Relaxed crystal structures

Mg3SeO6 (R3), relaxed in r2SCAN:
{"group": "R3", "cell": {"a": 5.04, "c": 13.431}, "sites": [["Mg", "3a", 0, 0, 0.358], ["Mg", "3a", 0, 0, 0.6376], ["Mg", "3a", 0, 0, 0.8496], ["Se", "3a", 0, 0, 0.1522], ["O", "9b", 0.2761, -0.0122, 0.2375], ["O", "9b", 0.3194, 0.2821, 0.0815]]}

Cd3SeO6 (R3), relaxed in r2SCAN:
{"group": "R3", "cell": {"a": 5.495, "c": 13.746}, "sites": [["Cd", "3a", 0, 0, 0.36], ["Cd", "3a", 0, 0, 0.6235], ["Cd", "3a", 0, 0, 0.8538], ["Se", "3a", 0, 0, 0.133], ["O", "9b", 0.2495, -0.0273, 0.2143], ["O", "9b", 0.2945, 0.2526, 0.0617]]}

Na6O2Se (Fm-3m), relaxed in r2SCAN:
{"group": "Fm-3m", "cell": {"a": 9.034}, "sites": [["Na", "24d", 0, 0.25, 0.25], ["O", "8c", 0.25, 0.25, 0.25], ["Se", "4a", 0, 0, 0]]}

Li4SeO5 (I4), relaxed in r2SCAN:
{"group": "I4", "cell": {"a": 6.245, "c": 4.52}, "sites": [["Se", "2a", 0, 0, 0.02], ["O", "2a", 0, 0, 0.3961], ["O", "8c", 0.2651, 0.0813, -0.0514], ["Li", "8c", 0.2002, 0.4008, 0.0001]]}

Zn3SeO6 (R3), relaxed in r2SCAN:
{"group": "R3", "cell": {"a": 5.087, "c": 13.404}, "sites": [["Zn", "3a", 0, 0, 0.361], ["Zn", "3a", 0, 0, 0.6274], ["Zn", "3a", 0, 0, 0.8491], ["Se", "3a", 0, 0, 0.1453], ["O", "9b", 0.277, -0.0099, 0.2312], ["O", "9b", 0.3151, 0.2823, 0.0745]]}

CdSeO4 (Cmcm), relaxed in r2SCAN:
{"group": "Cmcm", "cell": {"a": 5.635, "b": 8.438, "c": 7.226}, "sites": [["Cd", "4a", 0, 0, 0], ["Se", "4c", 0, 0.3616, 0.25], ["O", "8f", 0, 0.2612, 0.0573], ["O", "8g", 0.2403, 0.477, 0.25]]}
